Relaxed structures: Pnma Rb2ZnCl4(001) on P63/mmc MoTe2(0001)

2 cells of Rb2ZnCl4(001) on 12 of MoTe2(0001), with [010] along [11-20]; the film is strained by +0.0% and −0.1% in the plane and +0.3% along its normal. The learned potential PET-MAD placed the film on the substrate, for up to three pairs of terminations. DFT then relaxed up to 6 Å on each side of the interface, with the rest of the substrate held and the rest of the film rigid, and the same atoms of each slab alone.

The interface (48 Cl, 48 Mo, 24 Rb, 96 Te and 12 Zn atoms), relaxed in r2SCAN+rVV10:
228
Lattice="-7.0916 0 0 0 -18.4246 0 0 0 60.48" pbc="T T F"
Te -5.324 -17.401 7.91
Te -1.778 -17.401 7.91
Te -3.551 -14.33 7.91
Te -0.005 -14.33 7.91
Te -5.324 -11.259 7.91
Te -1.778 -11.259 7.91
Te -3.551 -8.189 7.91
Te -0.005 -8.189 7.91
Te -5.324 -5.118 7.91
Te -1.778 -5.118 7.91
Te -3.551 -2.047 7.91
Te -0.005 -2.047 7.91
Mo -3.553 -16.377 9.699
Mo -0.007 -16.377 9.699
Mo -5.326 -13.306 9.699
Mo -1.78 -13.306 9.699
Mo -3.553 -10.235 9.699
Mo -0.007 -10.235 9.699
Mo -5.326 -7.164 9.699
Mo -1.78 -7.164 9.699
Mo -3.553 -4.094 9.699
Mo -0.007 -4.094 9.699
Mo -5.326 -1.023 9.699
Mo -1.78 -1.023 9.699
Te -5.325 -17.401 11.493
Te -1.779 -17.401 11.493
Te -3.552 -14.33 11.493
Te -0.006 -14.33 11.493
Te -5.325 -11.26 11.493
Te -1.779 -11.26 11.493
Te -3.552 -8.189 11.493
Te -0.006 -8.189 11.493
Te -5.325 -5.118 11.493
Te -1.779 -5.118 11.493
Te -3.552 -2.047 11.493
Te -0.006 -2.047 11.493
Te -3.546 -16.377 14.971
Te 0 -16.377 14.971
Te -5.319 -13.307 14.971
Te -1.773 -13.307 14.971
Te -3.546 -10.236 14.971
Te 0 -10.236 14.971
Te -5.319 -7.165 14.971
Te -1.773 -7.165 14.971
Te -3.546 -4.094 14.971
Te 0 -4.094 14.971
Te -5.319 -1.024 14.971
Te -1.773 -1.024 14.971
Mo -5.319 -17.401 16.766
Mo -1.773 -17.401 16.766
Mo -3.546 -14.33 16.766
Mo 0 -14.33 16.766
Mo -5.319 -11.259 16.766
Mo -1.773 -11.259 16.766
Mo -3.546 -8.189 16.766
Mo 0 -8.189 16.766
Mo -5.319 -5.118 16.766
Mo -1.773 -5.118 16.766
Mo -3.546 -2.047 16.766
Mo 0 -2.047 16.766
Te -3.546 -16.377 18.561
Te 0 -16.377 18.561
Te -5.319 -13.307 18.561
Te -1.773 -13.307 18.561
Te -3.546 -10.236 18.561
Te 0 -10.236 18.561
Te -5.319 -7.165 18.561
Te -1.773 -7.165 18.561
Te -3.546 -4.094 18.561
Te 0 -4.094 18.561
Te -5.319 -1.024 18.561
Te -1.773 -1.024 18.561
Te -5.319 -17.401 22.09
Te -1.773 -17.401 22.09
Te -3.546 -14.33 22.09
Te 0 -14.33 22.09
Te -5.319 -11.259 22.09
Te -1.773 -11.259 22.09
Te -3.546 -8.189 22.09
Te 0 -8.189 22.09
Te -5.319 -5.118 22.09
Te -1.773 -5.118 22.09
Te -3.546 -2.047 22.09
Te 0 -2.047 22.09
Mo -3.546 -16.377 23.886
Mo 0 -16.377 23.886
Mo -5.319 -13.307 23.886
Mo -1.773 -13.307 23.886
Mo -3.546 -10.236 23.886
Mo 0 -10.236 23.886
Mo -5.319 -7.165 23.886
Mo -1.773 -7.165 23.886
Mo -3.546 -4.094 23.886
Mo 0 -4.094 23.886
Mo -5.319 -1.024 23.886
Mo -1.773 -1.024 23.886
Te -5.319 -17.401 25.681
Te -1.773 -17.401 25.681
Te -3.546 -14.33 25.681
Te 0 -14.33 25.681
Te -5.319 -11.259 25.681
Te -1.773 -11.259 25.681
Te -3.546 -8.189 25.681
Te 0 -8.189 25.681
Te -5.319 -5.118 25.681
Te -1.773 -5.118 25.681
Te -3.546 -2.047 25.681
Te 0 -2.047 25.681
Te -7.087 -16.373 29.133
Te -3.541 -16.369 29.125
Te -5.309 -1.029 29.148
Te -1.773 -1.029 29.147
Te -5.312 -13.28 29.158
Te -1.771 -13.28 29.158
Te -7.087 -10.227 29.198
Te -3.541 -10.225 29.202
Te -5.314 -7.174 29.198
Te -1.769 -7.173 29.198
Te -7.087 -4.093 29.178
Te -3.541 -4.098 29.167
Mo -5.303 -17.396 30.922
Mo -1.778 -17.396 30.922
Mo -7.087 -14.328 30.927
Mo -3.541 -14.338 30.933
Mo -5.316 -11.253 30.99
Mo -1.767 -11.253 30.99
Mo -7.087 -8.19 30.998
Mo -3.541 -8.185 31
Mo -5.304 -5.113 30.969
Mo -1.779 -5.113 30.97
Mo -7.087 -2.018 30.952
Mo -3.541 -2.045 30.956
Te -7.087 -16.386 32.698
Te -3.541 -16.383 32.727
Te -5.31 -13.332 32.731
Te -1.772 -13.332 32.732
Te -7.087 -4.061 32.722
Te -5.309 -0.993 32.74
Te -1.773 -0.993 32.74
Te -7.087 -10.241 32.799
Te -3.541 -10.239 32.792
Te -5.316 -7.151 32.783
Te -1.766 -7.151 32.784
Te -3.542 -4.079 32.769
Rb -7.09 -14.529 35.929
Rb -7.071 -5.464 36.002
Cl -5.387 -11.797 36.119
Cl -1.703 -11.799 36.126
Cl -5.385 -2.712 36.072
Cl -1.692 -2.725 36.063
Cl -0.003 -17.679 36.545
Cl -7.089 -8.535 36.644
Cl -3.551 -15.054 36.663
Cl -3.55 -5.924 36.708
Rb -3.537 -0.011 36.823
Zn -3.547 -12.802 36.915
Rb -3.549 -9.197 36.936
Zn -3.539 -3.666 36.905
Zn -7.09 -17.102 38.719
Zn 0 -7.898 38.797
Cl -0.008 -14.882 39.145
Cl -3.552 -12.16 39.114
Rb -7.087 -11.602 39.134
Cl -3.533 -2.951 39.081
Rb -0.001 -2.402 39.075
Cl 0 -5.674 39.203
Cl -5.28 -18.028 39.707
Cl -1.802 -18.035 39.713
Cl -5.287 -8.802 39.806
Cl -1.807 -8.805 39.798
Rb -3.534 -15.218 40.047
Rb -3.543 -5.993 40.077
Rb -3.542 -10.54 41.933
Rb -3.542 -1.327 41.933
Cl -5.281 -13.344 42.197
Cl -1.803 -13.341 42.197
Cl -5.281 -4.132 42.197
Cl -1.803 -4.129 42.197
Cl -3.542 -16.669 43.025
Cl -3.542 -7.457 43.025
Rb -7.088 -16.147 43.128
Cl -7.087 -10.203 43.068
Rb -7.088 -6.935 43.128
Cl -7.087 -0.991 43.068
Zn -7.087 -12.444 43.196
Zn -7.087 -3.232 43.196
Zn -3.542 -17.532 45.127
Zn -3.542 -8.32 45.127
Rb -3.542 -13.83 45.194
Rb -3.542 -4.617 45.194
Cl -7.087 -13.308 45.298
Cl -3.542 -10.561 45.255
Cl -7.087 -4.095 45.298
Cl -3.542 -1.348 45.255
Cl -5.349 -16.633 46.127
Cl -1.733 -16.635 46.123
Cl -5.349 -7.421 46.127
Cl -1.733 -7.423 46.123
Rb -7.087 -10.225 46.389
Rb -7.087 -1.012 46.389
Rb -7.087 -14.821 48.252
Rb -7.087 -5.608 48.252
Cl -5.338 -12.011 48.552
Cl -1.752 -12.02 48.551
Cl -5.338 -2.798 48.552
Cl -1.752 -2.808 48.551
Cl -0.01 -17.863 49.309
Cl -3.554 -15.181 49.292
Cl -0.01 -8.65 49.309
Cl -3.554 -5.968 49.292
Rb -3.537 -9.239 49.382
Rb -3.537 -0.026 49.382
Zn -3.546 -12.945 49.566
Zn -3.546 -3.732 49.566
Rb -7.085 -11.481 51.366
Rb -7.085 -2.269 51.366
Zn -0.001 -17.101 51.472
Zn -0.001 -7.888 51.472
Cl -0.015 -14.837 51.639
Cl -0.015 -5.624 51.639
Cl -3.551 -12.268 51.721
Cl -3.551 -3.056 51.721
Cl -1.817 -18.057 52.375
Cl -5.261 -18.041 52.354
Cl -5.261 -8.828 52.354
Cl -1.817 -8.845 52.375
Rb -3.525 -15.363 52.547
Rb -3.525 -6.15 52.547

The strained slab of Pnma Rb2ZnCl4(001) alone (48 Cl, 24 Rb and 12 Zn atoms), relaxed in r2SCAN+rVV10:
84
Lattice="-7.0916 0 0 0 -18.4246 0 0 0 30.24" pbc="T T F"
Rb -7.043 -14.585 6.736
Rb -7.08 -5.375 6.74
Cl -1.726 -11.935 6.889
Cl -5.365 -2.691 6.936
Cl -1.718 -2.702 6.938
Cl -5.37 -11.884 6.988
Cl -0.007 -17.679 7.542
Cl -0.04 -8.466 7.542
Cl -3.573 -15.129 7.64
Cl -3.55 -5.917 7.636
Zn -3.535 -12.867 7.827
Zn -3.544 -3.655 7.824
Rb -3.497 -9.263 7.901
Rb -3.532 -0.049 7.893
Zn -7.085 -17.027 9.702
Zn -7.084 -7.814 9.701
Rb -7.074 -2.326 9.944
Cl -7.082 -14.794 9.995
Cl -3.479 -12.117 9.993
Rb -0.004 -11.542 9.952
Cl -7.072 -5.579 9.997
Cl -3.544 -2.906 9.992
Cl -5.293 -17.959 10.716
Cl -1.786 -17.957 10.72
Cl -5.286 -8.757 10.692
Cl -1.776 -8.731 10.746
Rb -3.542 -15.157 11.023
Rb -3.548 -5.945 11.022
Rb -3.541 -10.526 12.89
Rb -3.541 -1.313 12.89
Cl -5.28 -13.33 13.153
Cl -1.802 -13.327 13.154
Cl -5.28 -4.118 13.153
Cl -1.802 -4.114 13.154
Cl -3.542 -16.655 13.981
Cl -7.086 -10.189 14.025
Cl -3.542 -7.442 13.981
Cl -7.086 -0.977 14.025
Rb -7.087 -16.133 14.085
Rb -7.087 -6.92 14.085
Zn -7.086 -12.43 14.152
Zn -7.086 -3.218 14.152
Zn -3.542 -17.518 16.084
Zn -3.542 -8.306 16.084
Rb -3.541 -13.816 16.151
Cl -3.541 -10.546 16.211
Rb -3.541 -4.603 16.151
Cl -3.541 -1.334 16.211
Cl -7.087 -13.294 16.254
Cl -7.087 -4.081 16.254
Cl -5.348 -16.619 17.084
Cl -1.732 -16.621 17.08
Cl -5.348 -7.407 17.084
Cl -1.732 -7.409 17.08
Rb -7.086 -10.21 17.346
Rb -7.086 -0.998 17.346
Rb -7.086 -14.806 19.209
Rb -7.086 -5.594 19.209
Cl -5.337 -11.997 19.509
Cl -1.752 -12.006 19.508
Cl -5.337 -2.784 19.509
Cl -1.752 -2.794 19.508
Cl -3.553 -15.166 20.249
Cl -3.553 -5.954 20.249
Cl -0.009 -17.849 20.265
Rb -3.536 -9.225 20.339
Cl -0.009 -8.636 20.265
Rb -3.536 -0.012 20.339
Zn -3.545 -12.931 20.523
Zn -3.545 -3.718 20.523
Rb -7.085 -11.467 22.323
Rb -7.085 -2.255 22.323
Zn 0 -17.087 22.429
Zn 0 -7.874 22.429
Cl -0.014 -14.822 22.595
Cl -0.014 -5.61 22.595
Cl -3.55 -12.254 22.677
Cl -3.55 -3.042 22.677
Cl -5.26 -18.026 23.311
Cl -1.816 -18.043 23.332
Cl -5.26 -8.814 23.311
Cl -1.816 -8.831 23.332
Rb -3.524 -15.348 23.504
Rb -3.524 -6.136 23.504
